Relaxed structures from a DFT study of interstitial H in amorphous InGaZnO4 (cooled at 3 K/ps)

They can include metastable forms and reference structures, such as a clean host or a free molecule. Learned potentials proposed many of the starting structures, and made any amorphous part.

A periodic cell (24 Ga, 1 H, 24 In, 96 O and 24 Zn atoms, charge -1), relaxed in HSE06:
169
Lattice="12.899 0 0 0 12.899 0 0 0 12.899" pbc="T T T"
O 11.249 3.391 0.083
O 5.466 6.601 0.197
O 1.826 2.832 0.298
O 5.174 3.808 0.272
O 7.948 4.691 0.255
O 2.299 7.74 0.529
O 8.086 8.153 0.456
O 11.005 8.6 0.501
O 0.298 5.174 0.727
O 8.657 10.945 0.736
Zn 2.089 0.898 0.786
Ga 9.646 7.363 0.871
O 6.876 1.592 0.962
Ga 6.309 5.112 0.989
Zn 3.54 3.435 1.237
In 4.432 8.347 1.2
Zn 1.486 9.55 1.195
H 2.575 12.327 1.2
In 8.497 0.188 1.281
In 12.894 3.247 1.444
In 9.822 4.35 1.415
Zn 10.371 10.19 1.395
O 3.307 10.085 1.478
O 5.195 12.164 1.463
Ga 11.633 0.186 1.708
Ga 5.37 1.071 1.791
In 1.758 6.169 1.79
Zn 7.595 9.514 1.873
O 0.323 1.18 2.05
O 10.194 1.217 2.175
O 3.699 1.725 2.197
Ga 3.607 11.61 2.408
O 2.919 4.658 2.491
O 9.607 6.398 2.462
O 11.302 11.46 2.492
O 5.902 8.932 2.62
O 11.454 3.954 2.815
O 6.126 5.393 2.777
O 3.371 7.319 2.882
O 8.649 3.678 2.974
O 9.287 9.416 2.981
O 0.976 9.475 3.032
O 8.118 12.212 3.154
O 0.729 6.699 3.505
O 2.312 12.256 3.637
Ga 1.104 0.742 3.74
O 5.753 1.392 3.654
Zn 10.139 2.398 3.748
Zn 12.003 5.557 3.716
In 7.958 5.524 3.757
Zn 7.227 2.61 3.933
In 4.183 5.612 3.852
Ga 1.97 8.177 3.947
Zn 9.992 7.955 3.983
O 4.76 11.318 3.984
In 9.767 11.261 4.021
Zn 6.402 12.398 4.017
Ga 3.833 2.001 4.189
O 1.906 2.286 4.185
Ga 5.08 9.454 4.173
In 0.204 10.594 4.543
O 12.632 12.696 4.541
O 3.416 9.029 4.833
O 4.207 3.673 4.861
O 11.26 6.88 5.021
O 8.432 7.044 5.046
O 11.142 9.949 5
O 8.664 1.927 5.051
O 7.251 4.159 5.235
O 11.345 2.165 5.327
Zn 1.83 3.794 5.427
O 12.847 4.579 5.411
Zn 3.283 11.956 5.382
O 6.301 9.248 5.52
O 5.172 6.281 5.58
O 2.357 5.728 5.657
O 1 8.514 5.671
O 3.695 0.932 5.766
O 7.029 12.34 5.839
O 9.966 12.445 5.827
Ga 11.585 0.452 5.904
In 0.359 6.588 5.965
Zn 6.708 7.429 6.019
Zn 5.59 4.277 6.054
O 1.469 11.159 6.144
Ga 8.42 0.532 6.194
Ga 11.602 3.648 6.323
Zn 9.817 6.509 6.348
Zn 8.415 3.4 6.576
O 10.042 4.603 6.625
In 2.604 9.391 6.768
Zn 11.04 9.415 6.787
In 6.211 10.796 6.862
O 4.113 10.938 6.904
O 1.842 2.928 7.248
In 3.685 6.022 7.178
Ga 3.058 1.558 7.377
O 12.437 0.477 7.504
O 7.874 1.613 7.612
O 7.351 6.998 7.812
O 10.245 7.915 7.751
O 5.256 4.718 7.877
O 3.507 7.899 7.894
O 0.048 6.243 8.008
O 11.852 10.566 8.013
In 0.746 11.784 8.03
O 11.869 3.419 8.156
O 7.735 10.228 8.158
O 4.534 2.089 8.378
Zn 6.174 1.06 8.509
O 8.281 4.126 8.518
O 2.638 0.126 8.581
In 0.903 4.361 8.593
Zn 10.27 4.594 8.722
O 5.723 12.095 8.673
In 8.484 8.366 8.786
O 2.185 10.368 8.752
Ga 3.93 11.332 8.774
Zn 11.648 1.566 8.861
O 2.877 5.021 8.87
Ga 4.203 3.716 9.23
In 6.721 5.52 9.154
Zn 11.705 7.22 9.178
O 5.063 9.759 9.289
Ga 8.469 2.517 9.42
O 9.828 1.274 9.582
Ga 4.149 8.209 9.582
Ga 6.684 10.611 9.674
Ga 11.293 10.636 9.745
O 10.758 5.766 10.121
O 7.086 1.606 10.227
O 0.029 11.548 10.213
O 5.269 6.941 10.274
O 11.441 8.873 10.318
O 3.033 2.812 10.498
O 5.6 4.106 10.481
O 7.754 9.147 10.547
O 9.794 11.274 10.49
In 3.214 0.761 10.619
O 12.337 1.585 10.643
O 0.485 4.231 10.639
Zn 8.573 12.874 10.618
O 7.889 6.385 10.682
O 2.701 8.41 10.715
O 3.649 11.51 10.755
O 9.3 3.517 10.902
In 1.863 10.384 10.858
O 7.005 11.632 11.176
Ga 12.865 0.055 11.45
Ga 8.934 5.19 11.527
O 0.157 7.079 11.514
Ga 1.949 3.785 11.597
Zn 4.683 5.458 11.601
In 10.546 1.89 11.7
Ga 1.982 7.083 11.739
In 12.014 5.232 11.811
In 6.668 7.845 11.795
Zn 8.621 10.425 11.811
O 1.705 0.142 11.892
In 6.196 2.356 11.946
O 2.779 5.429 11.914
O 4.761 0.81 12.019
Ga 12.178 8.634 11.984
O 8.927 0.842 12.305
In 5.195 11.541 12.321
O 0.581 9.877 12.416
O 5.427 9.431 12.53
O 10.209 5.907 12.743
O 11.653 0.067 12.796

A periodic cell (24 Ga, 24 In, 96 O and 24 Zn atoms), relaxed in r2SCAN:
168
Lattice="12.899 0 0 0 12.899 0 0 0 12.899" pbc="T T T"
O 11.273 3.395 0.071
O 7.912 4.63 0.162
O 5.457 6.609 0.193
O 1.774 2.939 0.284
O 5.176 3.808 0.281
O 2.284 7.794 0.527
O 8.079 8.126 0.511
O 11.016 8.598 0.515
O 0.222 5.268 0.779
O 8.674 10.952 0.754
Zn 2.092 1.038 0.867
Ga 9.661 7.359 0.901
O 6.904 1.635 1.033
Ga 6.315 5.123 0.982
Zn 3.53 3.492 1.208
In 4.388 8.385 1.158
Zn 1.441 9.591 1.193
In 8.511 0.206 1.292
O 3.262 10.272 1.261
In 9.8 4.323 1.378
Zn 10.387 10.188 1.406
In 12.888 3.297 1.466
O 5.202 12.148 1.486
Ga 5.295 1.085 1.627
Ga 11.654 0.168 1.729
In 1.757 6.194 1.792
Zn 7.592 9.521 1.878
O 0.362 1.167 2.036
O 3.583 1.65 1.982
O 10.222 1.21 2.188
O 2.9 4.654 2.517
O 9.639 6.367 2.474
O 11.333 11.435 2.522
Ga 3.774 11.472 2.503
O 5.854 9.008 2.587
O 11.429 3.941 2.837
O 6.136 5.405 2.773
O 8.62 3.653 2.935
O 3.388 7.347 2.852
O 9.282 9.408 2.983
O 1.091 9.535 3.05
O 8.097 12.217 3.158
O 2.431 12.339 3.437
O 0.73 6.735 3.527
O 5.629 1.412 3.572
Ga 1.138 0.731 3.729
Zn 10.128 2.406 3.746
Zn 11.973 5.572 3.694
In 7.985 5.518 3.758
Zn 7.182 2.594 3.868
In 4.2 5.625 3.854
Zn 10.01 7.986 4.027
Ga 2.004 8.174 3.965
In 9.748 11.256 4.032
Zn 6.396 12.458 4.015
O 4.803 11.268 4.072
Ga 3.856 1.973 4.235
O 1.96 2.273 4.164
Ga 5.144 9.38 4.235
O 12.693 12.674 4.544
In 0.18 10.535 4.588
O 4.2 3.669 4.88
O 3.466 8.979 4.868
O 8.627 1.904 4.99
O 11.271 6.874 5.021
O 11.11 9.905 5.026
O 8.464 7.042 5.055
O 7.249 4.129 5.206
O 11.348 2.152 5.31
Zn 1.883 3.811 5.404
O 12.892 4.567 5.39
Zn 3.303 11.946 5.388
O 6.396 9.226 5.539
O 2.394 5.766 5.628
O 5.213 6.284 5.581
O 1.001 8.563 5.672
O 3.703 0.9 5.798
O 7.032 12.367 5.833
O 10.004 12.442 5.83
Ga 11.63 0.451 5.904
In 0.367 6.601 5.937
Zn 6.759 7.401 6.048
Zn 5.609 4.265 6.057
O 1.54 11.196 6.109
Ga 8.454 0.534 6.179
Ga 11.635 3.639 6.3
Zn 9.834 6.506 6.372
Zn 8.432 3.398 6.546
O 10.064 4.59 6.589
In 2.635 9.395 6.793
Zn 11.034 9.439 6.842
In 6.269 10.793 6.879
O 4.161 10.938 6.921
O 1.893 2.946 7.23
In 3.712 6.019 7.184
Ga 3.085 1.557 7.415
O 12.51 0.516 7.492
O 7.943 1.613 7.612
O 7.421 6.977 7.811
O 10.291 7.905 7.763
O 5.283 4.705 7.875
O 3.562 7.904 7.904
O 0.084 6.271 7.997
O 11.899 10.611 8.021
In 0.813 11.819 8.038
O 11.9 3.422 8.146
O 7.793 10.202 8.181
O 4.584 2.085 8.385
Zn 6.228 1.069 8.506
O 8.319 4.125 8.494
O 2.669 0.142 8.641
In 0.93 4.379 8.564
Zn 10.306 4.606 8.697
O 5.782 12.107 8.686
O 2.228 10.371 8.756
Ga 3.98 11.356 8.789
Zn 11.756 1.577 8.895
O 2.914 5.022 8.906
In 8.544 8.318 8.864
In 6.757 5.507 9.147
Ga 4.243 3.705 9.242
Zn 11.747 7.237 9.175
O 5.101 9.78 9.335
Ga 8.552 2.511 9.392
O 9.927 1.274 9.599
Ga 4.206 8.211 9.591
Ga 6.745 10.619 9.691
Ga 11.337 10.688 9.761
O 10.762 5.79 10.106
O 7.153 1.609 10.215
O 0.114 11.578 10.243
O 5.313 6.927 10.273
O 11.43 8.903 10.306
O 3.052 2.798 10.52
O 5.641 4.105 10.495
O 9.844 11.334 10.525
Zn 8.586 0.005 10.636
O 0.483 4.265 10.611
O 7.957 6.438 10.636
O 7.805 9.174 10.6
In 3.255 0.762 10.745
O 12.482 1.558 10.681
O 2.756 8.411 10.73
O 3.671 11.545 10.774
O 9.365 3.522 10.872
In 1.899 10.356 10.871
O 7.042 11.652 11.201
Ga 0.06 0.029 11.545
Ga 8.979 5.205 11.469
O 0.167 7.106 11.472
Ga 1.949 3.819 11.56
Zn 4.696 5.456 11.596
In 10.616 1.868 11.688
Ga 1.989 7.098 11.736
In 12.018 5.255 11.811
In 6.705 7.835 11.81
Zn 8.678 10.456 11.829
O 2.79 5.449 11.941
In 6.351 2.413 11.973
Ga 12.165 8.647 11.976
O 4.848 0.84 12.139
O 1.794 0.062 12.164
O 8.917 0.916 12.314
In 5.224 11.511 12.331
O 0.557 9.903 12.417
O 5.446 9.419 12.522
O 10.197 5.911 12.74
O 11.656 0.046 12.809

A periodic cell (24 Ga, 1 H, 24 In, 96 O and 24 Zn atoms, charge +1), relaxed in r2SCAN:
169
Lattice="12.899 0 0 0 12.899 0 0 0 12.899" pbc="T T T"
O 11.237 3.411 0.046
O 5.402 6.581 0.129
O 7.787 4.501 0.215
O 1.718 2.861 0.288
O 5.086 3.684 0.318
O 2.236 7.814 0.523
O 8.02 8.124 0.538
O 10.977 8.587 0.503
O 8.687 10.946 0.743
O 0.208 5.268 0.807
Ga 9.611 7.367 0.887
Ga 6.212 5.127 0.96
Zn 2.05 0.833 1.074
O 6.946 1.628 1.132
O 3.302 10.296 1.149
Ga 5.214 1.071 1.203
In 4.37 8.386 1.154
Zn 1.458 9.653 1.19
Zn 3.358 3.443 1.277
In 8.451 0.118 1.366
In 9.765 4.358 1.377
Zn 10.39 10.171 1.424
In 12.854 3.286 1.47
O 5.301 12.129 1.546
Ga 11.581 0.176 1.74
In 1.734 6.233 1.802
Zn 7.571 9.552 1.919
O 3.668 1.677 1.994
O 0.197 1.246 2.087
O 10.12 1.177 2.196
O 9.581 6.354 2.44
Ga 3.75 11.519 2.419
O 2.862 4.696 2.536
O 11.294 11.44 2.537
O 5.806 9.07 2.591
O 6.06 5.392 2.749
O 11.386 3.96 2.821
O 3.38 7.369 2.84
O 2.194 12.458 2.756
O 8.6 3.66 2.937
O 9.284 9.37 2.967
O 1.161 9.578 3.061
O 8.017 12.066 3.187
O 0.717 6.769 3.539
Ga 1.094 0.74 3.708
O 5.644 1.441 3.675
Zn 10.108 2.417 3.727
In 7.918 5.509 3.741
Zn 11.982 5.559 3.698
Zn 7.164 2.582 3.85
In 4.162 5.652 3.881
Zn 9.994 7.944 4.003
Ga 2 8.179 3.983
Zn 6.297 12.512 3.967
O 1.979 2.25 4.114
In 9.713 11.207 4.06
O 4.606 11.31 4.077
Ga 3.902 1.98 4.177
Ga 5.088 9.422 4.24
In 0.163 10.506 4.593
O 12.72 12.634 4.563
O 4.121 3.688 4.904
O 3.466 8.907 4.921
O 8.636 1.923 5
O 11.257 6.858 5.016
O 8.435 7.034 5.027
O 11.098 9.886 5.037
O 11.386 2.117 5.246
O 7.221 4.134 5.21
O 0.03 4.562 5.348
Zn 1.936 3.799 5.385
O 6.375 9.263 5.515
Zn 3.369 11.954 5.531
O 5.209 6.278 5.592
O 2.383 5.801 5.662
O 0.958 8.58 5.691
O 3.635 0.914 5.779
O 6.976 12.393 5.805
O 9.976 12.437 5.825
Ga 11.613 0.424 5.887
In 0.355 6.598 5.946
Zn 6.736 7.429 6.023
Zn 5.575 4.235 6.053
O 1.588 11.208 6.072
Ga 8.415 0.532 6.151
Ga 11.684 3.6 6.231
Zn 9.799 6.498 6.343
Zn 8.445 3.4 6.5
O 10.098 4.565 6.513
In 2.615 9.387 6.808
Zn 11.055 9.393 6.848
In 6.29 10.813 6.883
O 4.184 10.902 6.97
O 1.895 2.962 7.232
In 3.727 6.019 7.204
Ga 3.083 1.57 7.428
O 12.497 0.493 7.477
O 7.943 1.612 7.618
O 7.432 6.966 7.774
O 10.283 7.867 7.774
O 5.293 4.688 7.886
O 3.53 7.902 7.919
O 0.011 6.239 8.01
O 11.914 10.586 8.016
In 0.827 11.822 8.024
O 11.939 3.404 8.088
O 7.799 10.223 8.188
O 4.588 2.111 8.383
O 8.397 4.146 8.507
Zn 10.39 4.624 8.524
O 2.676 0.147 8.649
Zn 6.21 1.093 8.571
In 0.95 4.382 8.567
O 5.795 12.131 8.699
In 8.516 8.329 8.837
O 2.216 10.371 8.757
Ga 3.978 11.395 8.812
Zn 11.83 1.583 8.892
O 2.925 5.029 8.94
In 6.755 5.509 9.13
Zn 11.729 7.25 9.192
Ga 8.566 2.483 9.304
Ga 4.253 3.703 9.289
O 5.098 9.828 9.356
O 9.994 1.353 9.635
Ga 4.175 8.287 9.577
Ga 6.747 10.647 9.702
Ga 11.324 10.703 9.745
O 10.731 5.659 10.101
O 7.2 1.624 10.249
O 5.353 7.039 10.199
O 0.095 11.576 10.247
O 11.364 8.905 10.306
O 9.85 11.391 10.527
Zn 8.564 0.012 10.637
O 3.066 2.778 10.569
O 5.553 4.246 10.571
O 0.47 4.258 10.617
O 7.965 6.462 10.598
O 7.824 9.187 10.593
O 12.543 1.544 10.684
O 2.731 8.413 10.736
O 3.646 11.549 10.772
In 3.236 0.753 10.863
In 1.877 10.37 10.877
O 9.097 3.459 11.051
Ga 9.17 5.287 11.22
O 7.038 11.652 11.231
Zn 4.546 5.728 11.398
O 0.106 7.113 11.436
Ga 0.068 0.005 11.574
Ga 1.922 3.78 11.586
In 10.681 1.834 11.686
Ga 1.926 7.117 11.741
In 6.724 7.84 11.797
Zn 8.684 10.466 11.815
In 12.049 5.245 11.867
O 2.727 5.457 11.948
Ga 12.126 8.668 11.972
O 1.771 0.015 12.241
In 7.392 2.55 12.171
H 5.046 3.691 12.23
O 4.793 0.69 12.276
O 8.901 0.969 12.359
O 0.525 9.905 12.419
In 5.188 11.427 12.365
O 5.428 9.361 12.493
O 10.14 5.908 12.708
O 11.616 0.074 12.803

A periodic cell (24 Ga, 1 H, 24 In, 96 O and 24 Zn atoms, charge +1), relaxed in HSE06:
169
Lattice="12.899 0 0 0 12.899 0 0 0 12.899" pbc="T T T"
O 11.228 3.422 0.042
O 5.43 6.577 0.146
O 7.8 4.469 0.243
O 1.701 2.888 0.29
O 5.099 3.686 0.297
O 2.262 7.789 0.533
O 8.04 8.164 0.497
O 10.972 8.596 0.496
O 8.69 10.96 0.734
O 0.213 5.273 0.819
Ga 9.607 7.375 0.864
Ga 6.22 5.107 0.964
Zn 2.041 0.842 1.056
Ga 5.201 1.042 1.079
O 6.934 1.588 1.097
In 4.384 8.383 1.174
Zn 1.47 9.636 1.2
O 3.306 10.256 1.207
Zn 3.368 3.417 1.28
In 8.46 0.116 1.364
In 12.838 3.293 1.448
In 9.765 4.372 1.388
Zn 10.384 10.181 1.427
O 5.28 12.115 1.472
Ga 11.582 0.197 1.739
In 1.755 6.216 1.806
O 3.684 1.632 1.892
Zn 7.581 9.558 1.914
O 0.199 1.268 2.094
O 10.116 1.186 2.192
O 9.547 6.375 2.422
Ga 3.762 11.537 2.404
O 2.917 4.707 2.515
O 11.279 11.468 2.529
O 5.819 9.068 2.597
O 2.196 12.451 2.747
O 11.387 3.974 2.804
O 6.071 5.385 2.751
O 8.606 3.675 2.948
O 3.39 7.367 2.858
O 9.288 9.39 2.977
O 1.109 9.552 3.064
O 8.03 12.087 3.188
O 0.747 6.747 3.537
Ga 1.12 0.744 3.69
O 5.631 1.467 3.728
Zn 10.1 2.417 3.731
In 7.913 5.507 3.744
Zn 12.014 5.554 3.699
Zn 7.16 2.603 3.88
In 4.178 5.651 3.879
Zn 9.971 7.919 3.971
Ga 1.996 8.182 3.978
Zn 6.312 12.543 3.977
O 2.034 2.231 4.119
In 9.725 11.224 4.053
O 4.624 11.336 4.06
Ga 5.087 9.444 4.231
Ga 3.93 1.985 4.282
In 0.174 10.516 4.595
O 12.751 12.648 4.563
O 4.119 3.709 4.946
O 3.451 8.96 4.896
O 8.632 1.938 5.021
O 11.269 6.868 4.997
O 8.43 7.023 5.026
O 11.117 9.935 5.045
O 7.226 4.154 5.227
O 11.379 2.128 5.256
Zn 1.936 3.794 5.41
O 0.026 4.561 5.353
O 6.351 9.271 5.524
Zn 3.373 11.941 5.531
O 5.188 6.291 5.592
O 2.368 5.793 5.696
O 0.973 8.561 5.696
O 3.633 0.899 5.834
O 6.996 12.389 5.811
O 9.983 12.461 5.806
Ga 11.627 0.431 5.873
In 0.362 6.593 5.951
Zn 6.727 7.434 6.024
Zn 5.584 4.276 6.072
O 1.585 11.196 6.074
Ga 8.422 0.54 6.161
Ga 11.68 3.607 6.239
Zn 9.824 6.505 6.322
Zn 8.447 3.409 6.515
O 10.104 4.576 6.532
In 2.621 9.379 6.799
Zn 11.045 9.421 6.846
In 6.277 10.829 6.872
O 4.181 10.894 6.975
In 3.714 6.021 7.215
O 1.873 2.948 7.252
O 12.493 0.472 7.471
Ga 3.07 1.57 7.467
O 7.939 1.604 7.631
O 7.396 6.968 7.792
O 10.261 7.888 7.766
O 5.279 4.711 7.903
O 3.53 7.903 7.916
O 12.888 6.227 8.001
O 11.912 10.588 8.032
In 0.817 11.807 8.015
O 11.936 3.399 8.089
O 7.777 10.228 8.169
O 4.579 2.12 8.399
O 8.393 4.139 8.523
Zn 10.39 4.611 8.541
Zn 6.2 1.091 8.604
In 0.935 4.383 8.576
O 2.668 0.139 8.669
O 2.201 10.367 8.74
O 5.778 12.124 8.7
In 8.486 8.345 8.794
Ga 3.966 11.381 8.816
Zn 11.822 1.571 8.881
O 2.904 5.017 8.926
In 6.742 5.507 9.149
Zn 11.71 7.251 9.185
Ga 8.561 2.474 9.309
Ga 4.234 3.709 9.3
O 5.083 9.825 9.366
O 9.99 1.354 9.641
Ga 4.165 8.283 9.578
Ga 6.736 10.637 9.685
Ga 11.332 10.694 9.759
O 10.73 5.663 10.111
O 5.34 7.047 10.213
O 7.211 1.626 10.27
O 11.398 8.903 10.312
O 0.096 11.57 10.256
O 9.852 11.366 10.531
O 3.045 2.767 10.567
O 0.463 4.265 10.623
O 5.529 4.254 10.57
O 7.933 6.421 10.63
O 7.812 9.162 10.561
Zn 8.585 0.002 10.651
O 12.529 1.538 10.673
O 2.707 8.401 10.718
In 3.222 0.742 10.84
O 3.613 11.523 10.772
In 1.86 10.348 10.852
O 9.11 3.458 11.054
Ga 9.178 5.282 11.221
O 7.044 11.626 11.212
Zn 4.553 5.733 11.425
O 0.109 7.106 11.469
Ga 0.071 0.012 11.566
Ga 1.919 3.784 11.582
In 10.692 1.844 11.681
Ga 1.928 7.116 11.751
In 6.717 7.838 11.79
Zn 8.67 10.438 11.807
In 12.054 5.252 11.879
O 2.724 5.458 11.932
Ga 12.137 8.663 11.982
O 1.769 0.042 12.222
O 4.822 0.653 12.172
In 7.439 2.54 12.182
H 5.08 3.698 12.211
In 5.187 11.399 12.315
O 8.929 0.969 12.365
O 0.548 9.885 12.415
O 5.415 9.345 12.492
O 10.139 5.906 12.711
O 11.637 0.101 12.808

A periodic cell (24 Ga, 1 H, 24 In, 96 O and 24 Zn atoms, charge +1), relaxed in r2SCAN:
169
Lattice="12.899 0 0 0 12.899 0 0 0 12.899" pbc="T T T"
O 11.242 3.447 0.042
O 5.199 3.821 0.237
O 7.844 4.646 0.229
O 5.449 6.606 0.221
O 1.769 2.894 0.309
O 2.276 7.808 0.523
O 8.073 8.205 0.477
O 10.992 8.612 0.522
O 8.688 10.978 0.717
O 0.223 5.285 0.809
Ga 9.622 7.386 0.891
O 6.915 1.67 0.984
Zn 2.065 0.921 1.069
Ga 6.25 5.13 1.064
O 3.341 10.361 1.111
Ga 5.216 1.075 1.194
Zn 3.534 3.514 1.179
In 4.394 8.329 1.175
Zn 1.497 9.645 1.17
In 8.434 0.191 1.291
In 9.753 4.381 1.371
Zn 10.391 10.206 1.424
In 12.88 3.315 1.476
O 5.289 12.156 1.623
Ga 11.569 0.199 1.733
In 1.767 6.213 1.805
Zn 7.57 9.579 1.897
O 3.692 1.734 1.99
O 0.182 1.273 2.083
O 10.115 1.224 2.16
O 2.928 4.687 2.502
O 9.59 6.394 2.454
Ga 3.722 11.547 2.474
O 11.3 11.466 2.547
O 5.809 9.1 2.583
O 2.188 12.507 2.749
O 11.384 3.989 2.809
O 6.102 5.461 2.838
O 8.597 3.681 2.946
O 3.391 7.372 2.854
O 9.271 9.405 2.962
O 1.231 9.617 3.052
O 8.031 12.137 3.137
O 0.726 6.784 3.52
Ga 1.078 0.772 3.706
O 5.666 1.463 3.665
Zn 10.113 2.437 3.714
Zn 11.979 5.591 3.687
In 7.965 5.529 3.789
Zn 7.172 2.607 3.878
In 4.176 5.649 3.893
Zn 6.298 12.521 3.927
Zn 9.996 7.986 4.014
Ga 2.008 8.181 3.983
In 9.7 11.243 4.04
Ga 3.898 1.999 4.125
O 1.968 2.282 4.089
O 4.596 11.3 4.106
Ga 5.093 9.419 4.242
In 0.166 10.517 4.571
O 12.727 12.647 4.574
O 4.127 3.684 4.906
O 3.482 8.885 4.934
O 8.654 1.939 5.013
O 11.271 6.89 5.024
O 11.096 9.898 5.02
O 8.461 7.066 5.067
O 11.396 2.131 5.234
O 7.246 4.149 5.238
O 0.028 4.576 5.331
Zn 1.934 3.801 5.379
O 6.392 9.269 5.504
O 5.214 6.28 5.606
Zn 3.364 11.95 5.553
O 3.613 0.916 5.736
O 2.386 5.797 5.662
O 0.963 8.577 5.679
O 6.973 12.386 5.783
O 9.968 12.443 5.817
Ga 11.601 0.438 5.882
Zn 5.583 4.225 6.048
In 0.365 6.596 5.95
Zn 6.733 7.435 6.032
Ga 8.405 0.536 6.141
O 1.59 11.191 6.06
Ga 11.694 3.612 6.227
Zn 9.831 6.513 6.362
Zn 8.464 3.398 6.518
O 10.114 4.58 6.52
In 2.624 9.352 6.813
Zn 11.05 9.373 6.824
In 6.289 10.811 6.872
O 4.183 10.88 6.983
O 1.871 2.941 7.213
In 3.737 6 7.204
Ga 3.075 1.563 7.395
O 12.459 0.482 7.488
O 7.93 1.587 7.624
O 7.385 7.028 7.807
O 10.269 7.879 7.809
O 5.314 4.686 7.877
O 3.557 7.876 7.939
O 0.025 6.236 8.016
O 11.922 10.548 8.006
In 0.812 11.819 7.989
O 11.955 3.408 8.082
O 7.761 10.226 8.22
O 4.596 2.096 8.321
Zn 6.2 1.062 8.514
O 8.395 4.128 8.487
Zn 10.384 4.588 8.54
O 2.662 0.135 8.627
In 0.971 4.373 8.569
O 2.169 10.348 8.719
O 5.754 12.101 8.732
Ga 3.937 11.345 8.822
Zn 11.851 1.606 8.905
O 2.956 4.981 8.927
In 8.504 8.341 8.898
In 6.777 5.527 9.122
Zn 11.717 7.213 9.197
Ga 8.492 2.487 9.342
Ga 4.311 3.675 9.265
O 5.044 9.773 9.402
O 9.996 1.427 9.621
Ga 4.202 8.172 9.624
Ga 6.666 10.621 9.711
Ga 11.351 10.647 9.736
O 10.731 5.612 10.119
O 0.069 11.574 10.248
O 7.173 1.488 10.25
O 5.328 6.899 10.301
O 11.377 8.869 10.335
O 5.766 4.112 10.471
O 9.815 11.291 10.466
Zn 8.831 0.036 10.567
O 3.118 2.764 10.553
O 0.512 4.246 10.621
O 8.035 6.552 10.556
O 7.733 9.273 10.642
O 12.497 1.548 10.711
O 2.715 8.374 10.711
In 3.188 0.732 10.845
In 1.81 10.292 10.813
O 3.546 11.508 10.767
O 8.937 3.478 11.063
H 6.561 12.662 11.06
Ga 9.143 5.303 11.269
O 6.801 11.735 11.271
O 0.156 7.094 11.456
Ga 0.045 0.006 11.588
Ga 1.973 3.767 11.583
Zn 4.727 5.368 11.633
In 10.639 1.881 11.731
Ga 1.994 7.063 11.745
In 6.698 7.802 11.814
Zn 8.751 10.393 11.849
In 12.074 5.239 11.858
In 7.013 2.788 12.046
O 2.8 5.419 11.954
Ga 12.154 8.625 12.002
O 1.741 0.064 12.255
O 4.715 0.589 12.291
O 8.901 0.925 12.287
O 0.531 9.894 12.42
O 5.397 9.324 12.498
In 4.875 11.311 12.523
O 10.182 5.949 12.704
O 11.588 0.044 12.805
